Relaxed structures: amorphous Ga59Zn28In13 oxide

A learned potential made each cell by melting and quenching, and DFT then relaxed it at 0 K.

A cell of the glass, with its volume free (Ga25In5O57Zn12), relaxed in r2SCAN+rVV10:
99
Lattice="10.5496 0 0 0 10.5496 0 0 0 10.5496" pbc="T T T"
O 7.919 3.097 0.117
O 4.909 2.378 0.167
Zn 4.895 4.214 0.161
Zn 9.793 6.464 0.312
Ga 7.442 8.21 0.265
O 5.261 0.027 0.374
In 6.957 1.284 0.522
O 1.416 4.138 0.729
O 1.102 7 0.677
Ga 4.51 8.91 0.67
O 2.189 1.244 0.771
Ga 7.555 4.715 0.831
Ga 2.444 5.68 0.837
O 7.887 6.598 1.082
O 8.056 9.838 1.052
Ga 3.977 1.041 1.37
O 0.21 9.962 1.398
O 5.712 8.029 1.774
O 5.993 4.648 2.013
O 9.267 4.883 1.952
O 3.42 9.753 1.994
Zn 1.011 8.243 2.142
O 3.573 5.979 2.236
Ga 0.935 0.905 2.342
Ga 0.396 4.241 2.4
O 6.79 1.85 2.516
Ga 5.357 6.387 2.709
Ga 9.11 9.699 2.65
O 9.672 7.926 2.84
O 4.027 2.074 2.87
O 1.035 2.661 2.992
Ga 8.566 6.419 3.003
Ga 5.513 3.139 3.159
O 1.22 5.57 3.349
O 9.739 0.759 3.402
Zn 6.037 8.881 3.595
O 6.913 6.843 3.773
Ga 3.013 9.583 3.811
O 1.996 0.601 3.933
O 1.76 8.259 3.861
O 7.74 9.691 4.029
Ga 2.985 5.675 4.107
Ga 2.679 2.471 4.212
In 7.865 1.611 4.269
O 3.919 4.026 4.386
O 4.553 6.746 4.416
O 9.21 5.909 4.625
O 4.652 9.678 4.632
O 6.288 2.978 4.859
O 9.141 3.134 4.913
In 0.399 6.971 4.949
Zn 0.096 1.933 5.008
O 1.527 3.21 5.537
O 2.244 6.265 5.733
In 6.075 6.525 5.826
Ga 8.345 9.403 5.792
Ga 4.886 3.299 6.029
Ga 9.025 4.608 5.981
O 3.649 1.885 6.087
O 10.07 8.754 6.097
O 8.065 0.64 6.188
Zn 4.117 10.537 6.264
O 2.533 9.254 6.613
O 0.6 1.04 6.73
O 10.266 5.792 6.825
O 7.197 8.319 6.753
Ga 2.95 7.46 6.897
O 5.186 4.859 6.968
O 7.656 5.636 6.959
Ga 0.801 9.815 6.965
Ga 1.97 2.305 7.116
O 4.749 7.485 7.388
Ga 7.614 1.582 7.678
O 8.451 3.294 7.695
O 5.973 2.536 7.773
O 5.261 10.535 7.795
Ga 6.753 4.29 8.015
Ga 5.914 8.899 7.99
Zn 8.894 6.791 8.061
Ga 0.845 5.297 8.167
O 1.915 6.772 8.294
O 1.469 3.622 8.418
O 2.769 1.574 8.763
Zn 4.74 1.49 8.939
O 0.728 9.639 8.868
Zn 4.953 6.456 9.072
O 7.871 0.575 9.205
Zn 9.42 3.326 9.432
O 9.873 5.283 9.357
Zn 1.52 8.011 9.641
O 8.964 8.062 9.606
O 6.435 5.117 9.669
O 5.986 8.14 9.684
Zn 2.379 10.492 9.694
O 3.269 8.805 9.888
O 10.451 1.817 10.038
In 9.676 10.347 10.027
Ga 1.587 2.627 10.088
O 3.677 5.489 10.057

A cell of the glass, with its volume free (Ga24In6O56Zn11), relaxed in r2SCAN+rVV10:
97
Lattice="10.6312 0 0 0 10.6312 0 0 0 10.6312" pbc="T T T"
O 1.106 1.677 0.116
O 3.878 2.312 0.084
O 6.151 10.101 0.132
O 6.868 2.681 0.345
Ga 6.424 4.412 0.368
Zn 2.008 8.471 0.553
O 8.627 0.365 0.687
O 3.28 10.065 0.803
O 9.91 3.405 1.041
O 7.263 5.911 1.134
O 0.23 9.038 1.06
In 5.643 1.258 1.175
Zn 8.477 2.222 1.409
O 4.873 4.645 1.373
O 10.516 6.266 1.418
Ga 3.61 3.354 1.642
In 7.594 9.306 1.687
O 2.73 7.139 1.756
In 4.932 6.687 1.877
O 2.028 4.141 1.985
Zn 0.696 2.696 2.135
Ga 1.47 5.872 2.317
Ga 3.021 0.325 2.508
In 8.786 6.117 2.546
O 4.122 1.83 2.597
O 5.996 8.267 2.704
O 6.529 0.196 2.814
O 1.326 0.871 2.88
Zn 10.545 9.254 2.943
O 8.828 8.176 3.02
O 7.7 2.515 3.192
Zn 3.026 7.912 3.678
O 4.164 6.428 3.826
O 3.752 9.903 3.878
O 9.559 0.094 3.954
O 0.167 3.035 4.04
O 1.326 8.612 4.094
Ga 5.688 9.485 4.078
Ga 7.836 0.911 4.215
O 0.99 5.939 4.157
O 8.757 5.101 4.29
Ga 0.266 1.244 4.429
Ga 7.753 3.603 4.724
Zn 5.525 5.921 4.946
Zn 8.443 8.679 4.927
Ga 0.647 4.39 5.139
O 7.128 10.064 5.142
O 6.106 4.167 5.381
O 7.043 7.2 5.435
Ga 0.847 7.468 5.475
O 8.368 2.096 5.661
O 4.855 8.9 5.842
Ga 3.382 10.008 5.814
Zn 8.719 6.172 5.997
O 9.773 7.836 5.997
O 1.01 1.266 6.091
O 2.207 4.029 6.221
O 3.929 1.103 6.282
O 1.865 9.384 6.614
Ga 2.479 2.269 6.657
O 10.49 5.079 6.67
Ga 6.033 7.874 6.821
O 1.85 6.887 6.96
O 7.951 4.79 7.181
O 5.169 6.206 7.174
Ga 6.15 4.53 7.298
Zn 0.506 10.599 7.424
Zn 8.531 1.738 7.536
Ga 5.206 1.251 7.731
Ga 1.704 5.196 7.742
O 6.91 0.704 7.882
O 5.196 3.087 7.945
Ga 1.999 8.349 8.209
Ga 9.461 4.709 8.274
O 6.818 8.203 8.441
O 9.534 0.014 8.466
O 2.34 2.324 8.466
O 3.769 8.228 8.739
O 9.358 2.893 8.806
O 4.272 0.249 8.992
O 3.172 5.281 8.983
Ga 4.526 6.492 8.988
O 1.552 10.168 9.141
Zn 3.774 3.521 9.192
O 0.598 4.672 9.164
In 7.682 9.988 9.236
O 6.17 5.32 9.369
O 8.99 6.158 9.4
O 1.103 7.566 9.64
Ga 2.681 0.98 9.763
Ga 7.289 6.886 9.849
Ga 0.126 3.128 10.034
Ga 4.612 9.304 10.06
In 10.484 10.624 10.434
Ga 10.13 7.238 10.472
O 5.264 7.465 10.557
O 8.414 8.294 10.596

A cell of the glass, with its volume free (Ga25In5O57Zn12), relaxed in r2SCAN+rVV10:
99
Lattice="10.6639 0 0 0 10.6639 0 0 0 10.6639" pbc="T T T"
O 6.413 4.559 0.017
Ga 4.861 8.868 0.07
O 6.2 1.921 0.233
Ga 10.021 3.936 0.216
Ga 4.48 1.388 0.424
O 3.59 5.794 0.746
In 7.969 1.058 0.892
O 3.275 2.628 0.941
O 6.102 7.779 0.891
Zn 0.19 8.693 0.89
O 8.95 5.288 1.041
O 1.396 10.128 1.066
Ga 0.558 1.239 1.35
O 1.149 6.899 1.355
O 4.581 10.356 1.363
Ga 7.269 4.571 1.638
O 0.165 3.16 1.706
O 9.121 8.206 1.827
O 9.661 0.529 1.942
Zn 2.282 3.295 2.341
O 7.827 2.93 2.423
Zn 2.633 10.25 2.458
In 9.909 6.467 2.6
O 7.196 0.245 2.705
Zn 5.479 7.169 2.652
O 1.662 1.348 2.905
Ga 2.24 6.49 2.881
O 6.566 5.59 3.014
Zn 8.826 9.778 2.999
Ga 5.443 10.361 3.101
Zn 9.626 3.443 3.195
O 3.705 7.394 3.432
O 2.183 4.759 3.451
O 5.257 1.47 3.827
Ga 7.074 1.924 3.894
O 0.729 7.21 3.871
O 9.205 5.181 4.018
O 5.851 8.735 3.967
O 3.631 10.147 4.015
Ga 7.438 5.186 4.636
Ga 1.113 1.587 4.654
O 10.52 2.919 4.78
O 9.007 9.166 4.765
Ga 4.024 8.546 4.965
O 7.196 3.437 5.122
Ga 4.145 1.244 5.313
O 2.667 2.333 5.253
Zn 2.575 4.28 5.284
Zn 7.25 8.467 5.282
O 7.707 0.939 5.4
O 0.437 0.262 5.72
Ga 0.756 7.17 5.684
O 7.498 6.539 5.871
Ga 9.221 10.614 5.887
O 2.297 8.185 6.008
O 4.107 4.924 6.265
Ga 10.123 3.56 6.441
O 1.4 5.532 6.352
O 4.867 7.736 6.407
O 3.865 10.496 6.515
O 5.164 2.144 6.624
Zn 2.01 10.049 6.638
Ga 7.181 2.3 6.74
O 10.128 7.699 6.94
O 7.086 9.153 7.081
O 9.048 2.282 7.186
Ga 8.632 6.54 7.33
In 3.34 6.602 7.267
Ga 4.854 3.785 7.445
O 9.669 5.036 7.53
O 0.915 3.14 7.61
O 9.295 10.368 7.81
O 6.68 3.854 7.933
Ga 5.96 7.876 7.953
Zn 4.85 0.496 8.064
Ga 0.828 5.029 8.202
Ga 10.412 8.89 8.347
O 6.801 1.265 8.374
O 1.143 10.099 8.377
In 10.463 1.461 8.492
Ga 7.458 10.221 8.555
O 1.833 6.557 8.743
O 7.6 7.111 8.745
O 4.843 6.586 8.819
O 3.947 3.902 9.071
O 5.586 9.404 9.112
O 3.64 0.909 9.514
Ga 6.982 3.011 9.553
Zn 2.361 2.988 9.864
O 10.098 8.037 9.902
Zn 2.284 10.248 9.927
O 0.845 4.485 9.995
Ga 4.777 5.255 10.126
O 0.892 1.615 10.202
O 8.781 2.682 10.164
O 8.043 10.011 10.299
O 3.104 8.488 10.407
Ga 2.316 6.781 10.518
In 8.051 7.899 10.657

A cell of the glass, with its volume free (Ga24In6O57Zn12), relaxed in r2SCAN+rVV10:
99
Lattice="10.8157 0 0 0 10.8157 0 0 0 10.8157" pbc="T T T"
O 0.183 0.281 0.284
O 7.116 9.082 0.373
O 8.095 1.035 0.505
In 8.989 5.659 0.543
In 1.967 1.209 0.747
O 0.962 3.202 0.734
Ga 5.918 4.469 0.758
O 4.238 5.084 0.92
Zn 0.094 9.302 1.047
O 6.971 5.944 1.218
Zn 2.601 4.222 1.259
O 1.69 6.011 1.27
O 4.139 7.877 1.37
O 6.123 2.77 1.509
O 9.199 3.833 1.497
Ga 7.689 10.306 1.596
O 3.432 10.795 1.603
O 9.985 7.109 1.676
Zn 7.969 2.454 2.046
O 3.071 2.501 2.085
O 1.449 8.683 2.293
In 4.832 1.379 2.432
Ga 10.754 3.462 2.397
Zn 4.118 6.241 2.442
Ga 3.212 9.173 2.396
O 9.335 9.829 2.403
O 6.263 10.7 2.631
Ga 0.91 6.889 2.79
O 0.358 1.835 3.127
Ga 9.191 8.032 3.116
O 0.557 4.869 3.411
O 7.4 8.068 3.37
O 8.328 1.685 3.723
Zn 9.887 0.49 3.754
Zn 2.154 2.075 3.873
O 2.547 6.609 3.945
O 5.07 6.016 4.1
O 4.075 9.126 4.092
O 10.58 7.533 4.193
Zn 6.247 9.497 4.17
O 5.177 1.721 4.51
Ga 6.768 6.691 4.455
O 3.005 3.65 4.603
O 8.136 5.56 4.62
Ga 1.834 5.023 4.733
O 2.29 0.422 4.858
Ga 4.017 7.405 4.956
Ga 7.199 1.679 5.184
O 10.292 10.28 5.443
O 5.884 7.984 5.578
In 4.204 0.222 5.664
O 6.76 10.71 5.66
In 4.624 3.447 5.857
Zn 10.707 8.221 5.933
O 6.707 3.33 5.973
Ga 0.998 0.255 6.163
Ga 7.939 4.702 6.194
O 8.648 1.529 6.545
O 1.557 5.254 6.501
O 8.92 8.195 6.726
O 3.68 7.292 6.826
In 8.488 10.241 6.819
O 0.806 1.999 6.873
O 3.795 1.864 7.02
O 9.564 4.345 7.039
Ga 9.905 2.549 7.329
Ga 5.204 8.314 7.303
O 7.104 5.873 7.371
O 4.428 9.99 7.392
O 4.324 4.657 7.536
Zn 10.785 5.741 7.549
O 0.706 7.527 7.533
Ga 2.869 5.756 7.713
O 1.53 10.308 7.709
Ga 2.333 2.298 8.025
Ga 8.007 7.338 8.042
O 6.738 8.701 8.204
Zn 5.821 5.121 8.625
Ga 1.451 8.799 8.682
O 1.825 3.885 8.78
O 8.768 10.554 8.889
Ga 3.901 10.749 9.031
O 9.966 2.436 9.233
O 2.545 6.49 9.428
Zn 6.971 10.093 9.518
O 2.737 1.286 9.575
O 3.154 9.107 9.611
O 5.348 6.89 9.661
O 5.516 0.481 9.769
O 10.543 5.391 9.837
O 8.246 6.884 9.811
Ga 0.387 3.659 9.869
O 6.531 3.887 9.919
Ga 9.564 0.826 10.115
O 0.486 8.323 10.212
Zn 6.4 2.028 10.308
Ga 3.785 7.529 10.403
Ga 0.997 6.602 10.505
Ga 6.727 7.366 10.811

A cell of the glass, with its volume free (Ga25In5O57Zn12), relaxed in r2SCAN+rVV10:
99
Lattice="10.4872 0 0 0 10.4872 0 0 0 10.4872" pbc="T T T"
O 2.392 7.921 0.036
Zn 6.138 2.556 0.147
O 10.23 8.181 0.08
Ga 4.108 8.481 0.104
Ga 1.354 0.666 0.257
O 2.634 4.961 0.261
O 7.936 2.988 0.379
In 9.547 6.197 0.39
Ga 4.433 5.278 0.523
O 10.165 4.124 0.614
O 7.073 9.945 0.703
O 7.461 6.234 0.789
O 2.192 2.092 0.911
In 9.274 10.137 1.22
Zn 7.159 8.047 1.309
Ga 1.178 7.957 1.47
O 5.193 1.756 1.692
Zn 1.35 4.425 1.723
O 4.514 9.362 1.67
O 0.945 9.932 1.678
Ga 8.988 3.158 1.907
Ga 5.877 0.089 2.049
O 0.409 6.303 2.12
Ga 3.46 2.112 2.2
O 5.12 5.125 2.242
O 8.668 1.35 2.383
O 8.763 8.575 2.41
O 2.397 8.056 2.938
O 2.766 3.709 2.951
O 8.107 4.371 3.003
Ga 6.853 5.746 2.962
O 6.209 7.559 3.025
O 0.106 3.511 3.232
Zn 4.331 8.018 3.249
Zn 1.803 10.001 3.441
O 2.808 1.157 3.694
O 6.69 10.248 3.701
Ga 4.186 4.62 3.81
Ga 7.883 8.465 4.032
Ga 8.683 0.926 4.143
Ga 1.342 2.428 4.136
In 9.745 5.224 4.205
O 8.222 6.653 4.297
O 0.168 0.945 4.354
O 4.894 2.981 4.427
Zn 1.734 7.097 4.452
O 6.203 5.195 4.829
O 3.415 5.979 4.754
O 4.241 9.088 4.913
O 8.84 9.776 5.077
O 1.375 9.053 5.192
O 7.866 2.153 5.26
Ga 6.49 3.39 5.261
Zn 3.897 1.672 5.442
Ga 5.851 9.843 5.359
O 0.703 5.972 5.605
O 2.071 3.042 5.759
O 6.83 8.362 5.905
Ga 0.011 10.098 5.878
Ga 7.035 6.409 6.017
O 9.109 4.492 6.136
Zn 2.344 4.967 6.067
Ga 2.946 9.234 6.2
O 5.594 0.819 6.358
Zn 9.348 2.696 6.497
O 2.967 0.5 6.706
O 10.447 1.176 6.93
O 8.634 6.925 6.873
O 6.044 3.324 7.091
Ga 9.844 5.664 7.395
O 2.793 7.988 7.504
Ga 8.243 8.596 7.458
Ga 6.764 1.627 7.623
O 5.988 6.114 7.638
O 10.093 9.176 7.59
In 1.71 1.985 7.659
O 3.249 5.116 7.859
O 7.668 10.341 7.922
Zn 4.295 6.954 7.99
O 8.431 2.354 8.214
Ga 4.671 3.886 8.182
Zn 9.46 0.545 8.529
O 3.501 2.502 8.536
O 0.539 3.569 8.543
Zn 3.959 0.579 8.614
O 0.647 6.256 8.646
In 1.148 8.393 8.847
O 8.622 5.278 9.028
O 1.957 0.037 9.131
Ga 1.805 4.849 9.11
O 7.408 8.088 9.128
O 4.754 9.322 9.081
O 5.878 1.203 9.238
Ga 6.882 6.226 9.353
Ga 6.528 9.828 9.374
Ga 9.156 3.473 9.538
O 5.487 4.279 9.828
O 4.973 6.849 10.146
O 10.034 0.947 10.285

A cell of the glass, with its volume free (Ga26In6O60Zn12), relaxed in r2SCAN+rVV10:
104
Lattice="10.8462 0 0 0 10.8462 0 0 0 10.8462" pbc="T T T"
Ga 1.748 3.643 0.037
O 5.466 7.119 0.229
Ga 6.424 1.032 0.316
O 6.839 10.142 0.295
O 3.382 2.753 0.362
Ga 4.961 5.36 0.392
O 7.985 2.069 0.492
Ga 7.874 3.953 0.95
O 9.744 4.413 0.856
O 9.602 10.058 0.91
Zn 1.12 0.386 1.381
O 5.968 4.082 1.376
O 3.525 9.124 1.382
Ga 9.032 0.869 1.485
Ga 10.046 6.163 1.485
O 5.285 1.263 1.722
O 1.336 4.08 1.723
In 8.05 8.661 1.687
O 3.807 5.802 1.807
O 10.616 1.651 1.891
Ga 4.547 2.915 1.884
Ga 4.587 7.703 1.878
O 8.319 6.492 2.131
Zn 4.163 10.662 2.248
Ga 10.472 3.434 2.323
O 6.203 8.59 2.541
O 2.342 0.755 2.762
Zn 2.047 5.499 2.814
O 8.516 3.701 2.941
O 0.382 6.517 2.863
O 8.11 0.55 3.015
O 9.496 8.773 3.309
O 3.657 3.349 3.397
O 4.338 7.396 3.732
Ga 2.136 2.357 3.765
Zn 4.4 5.371 3.81
O 0.555 3.378 3.993
In 7.773 5.581 3.981
Zn 7.969 2.18 4.055
Ga 10.815 7.82 4.119
O 4.447 10.27 4.149
Ga 5.75 8.533 4.376
Zn 8.809 10.207 4.36
Zn 2.509 10.423 4.555
O 5.967 4.794 4.703
O 2.609 5.604 4.746
O 6.196 2.09 4.812
O 1.502 8.779 4.751
Ga 5.655 0.411 5.131
O 7.075 7.267 5.114
O 6.926 9.938 5.13
O 2.162 1.386 5.334
Zn 2.99 7.492 5.281
O 9.228 4.981 5.437
O 9.324 1.997 5.526
Ga 10.353 3.498 5.511
Ga 5.618 3.46 5.912
O 10.434 7.476 5.904
O 4.641 8.276 6.085
O 9.595 10.17 6.146
O 3.905 3.216 6.649
In 2.466 4.73 6.645
O 4.922 0.501 6.849
Ga 3.211 1.328 6.832
Ga 9.433 6.243 6.774
Ga 6.307 7.241 6.811
In 0.629 9.295 6.782
O 0.698 3.621 6.924
Zn 7.827 9.768 6.915
O 2.597 10.179 6.949
Ga 9.587 1.07 7.142
O 6.671 3.513 7.415
O 2.179 6.599 7.427
Ga 4.37 9.594 7.374
O 5.154 6.126 7.667
O 7.905 6.555 7.78
O 6.448 8.865 7.795
O 7.957 0.551 7.948
O 0.218 0.318 7.988
O 9.271 2.718 8.287
Ga 7.44 2.22 8.444
O 10.163 5.593 8.429
O 0.198 8.246 8.516
Zn 6.339 4.968 8.646
O 2.967 1.648 8.671
Ga 10.778 3.719 8.686
Zn 3.748 6.872 8.71
Ga 1.021 6.559 9.089
O 4.221 9.026 9.128
Ga 1.336 0.924 9.271
O 1.485 4.675 9.382
Ga 4.246 2.721 9.528
O 5.909 1.891 9.586
O 4.581 4.538 9.628
Ga 8.748 6.35 9.59
In 6.208 8.688 9.851
O 0.586 2.408 10.054
O 2.46 7.123 10.124
In 10.227 9.07 10.136
O 7.607 4.979 10.166
O 8.214 8.039 10.269
Zn 2.77 8.968 10.485
O 1.339 10.373 10.527
O 10.441 6.919 10.699
